Relaxed surfaces of Y2Ru2Sn (Immm)

Miller indices refer to the conventional cell with roughly a = 4.4 Å, b = 5.9 Å, c = 8.2 Å. A slab's termination, or an adsorbate's site, needn't be the most stable one. Unless it was free, the lattice is the bulk crystal's, which may come from another functional.

A (001) slab (8 Ru, 4 Sn and 8 Y atoms), relaxed in r2SCAN:
20
Lattice="4.3668 0 0 0 5.7613 0 0 0 31.662" pbc="T T F"
Y 2.183 0 7.851
Sn 2.183 2.881 9.259
Ru 0 1.193 9.372
Ru 0 4.568 9.372
Y 2.183 0 11.257
Y 0 2.881 11.9
Sn 0 0 13.725
Ru 2.183 1.689 13.681
Ru 2.183 4.073 13.681
Y 0 2.881 15.467
Y 2.183 0 16.195
Sn 2.183 2.881 17.937
Ru 0 1.192 17.981
Ru 0 4.569 17.981
Y 2.183 0 19.762
Y 0 2.881 20.405
Ru 2.183 1.687 22.29
Ru 2.183 4.074 22.29
Sn 0 0 22.403
Y 0 2.881 23.811

A (112) slab (12 Ru, 6 Sn and 12 Y atoms), relaxed in r2SCAN:
30
Lattice="5.5921 0 0 -1.2629 7.118 0 0 0 29.9035" pbc="T T F"
Y 1.849 0.789 8.025
Ru 3.406 3.338 7.971
Sn 3.453 6.028 8.129
Y 0.684 4.123 8.504
Ru 4.707 1.502 8.822
Ru -0.338 6.314 10.259
Y 3.541 3.719 10.668
Sn 0.794 1.862 10.904
Y 3.655 0.041 11.109
Ru 0.797 4.555 11.464
Ru 2.478 2.1 13.066
Y -0.342 6.637 13.359
Sn 2.483 4.822 13.614
Y -0.266 2.975 13.833
Ru 3.738 0.397 14.173
Ru 4.211 5.082 15.731
Y 2.623 2.504 16.071
Sn 5.466 0.656 16.289
Y 1.436 5.959 16.544
Ru -0.121 3.379 16.838
Ru 1.56 0.923 18.439
Y 4.295 5.437 18.795
Sn 1.563 3.617 18.999
Y 4.408 1.759 19.236
Ru 1.432 6.283 19.644
Ru 3.242 3.977 21.081
Y 1.674 1.355 21.4
Sn 3.234 6.569 21.775
Ru 4.543 2.141 21.932
Y 0.508 4.69 21.878

A (011) slab (12 Ru, 6 Sn and 12 Y atoms), relaxed in r2SCAN:
30
Lattice="5.5921 0 0 2.1821 8.0403 0 0 0 29.6249" pbc="T T F"
Sn 7.563 7.947 7.781
Y 1.049 2.778 9.043
Ru 3.955 1.658 9.143
Ru 2.151 5.685 9.124
Y 4.852 6.827 9.105
Ru 2.614 1.097 11.009
Y 3.775 3.982 10.998
Ru 6.474 5.135 11.034
Y 7.629 7.982 11.012
Sn 0.933 2.764 12.394
Sn 4.79 6.783 12.456
Ru 0.902 0.403 13.824
Y 3.662 1.558 13.815
Ru 4.777 4.385 13.807
Y 1.954 5.57 13.83
Y 0.804 2.715 15.795
Ru 3.573 3.899 15.818
Y 4.688 6.727 15.81
Ru 7.448 7.882 15.8
Sn 3.56 1.501 17.169
Sn 1.825 5.521 17.231
Y 0.721 0.303 18.613
Ru 1.876 3.149 18.591
Y 4.575 4.303 18.627
Ru 5.735 7.187 18.616
Y 3.498 1.458 20.52
Ru 6.199 2.6 20.501
Ru 4.395 6.626 20.482
Y 1.709 5.506 20.582
Sn 0.786 0.338 21.844
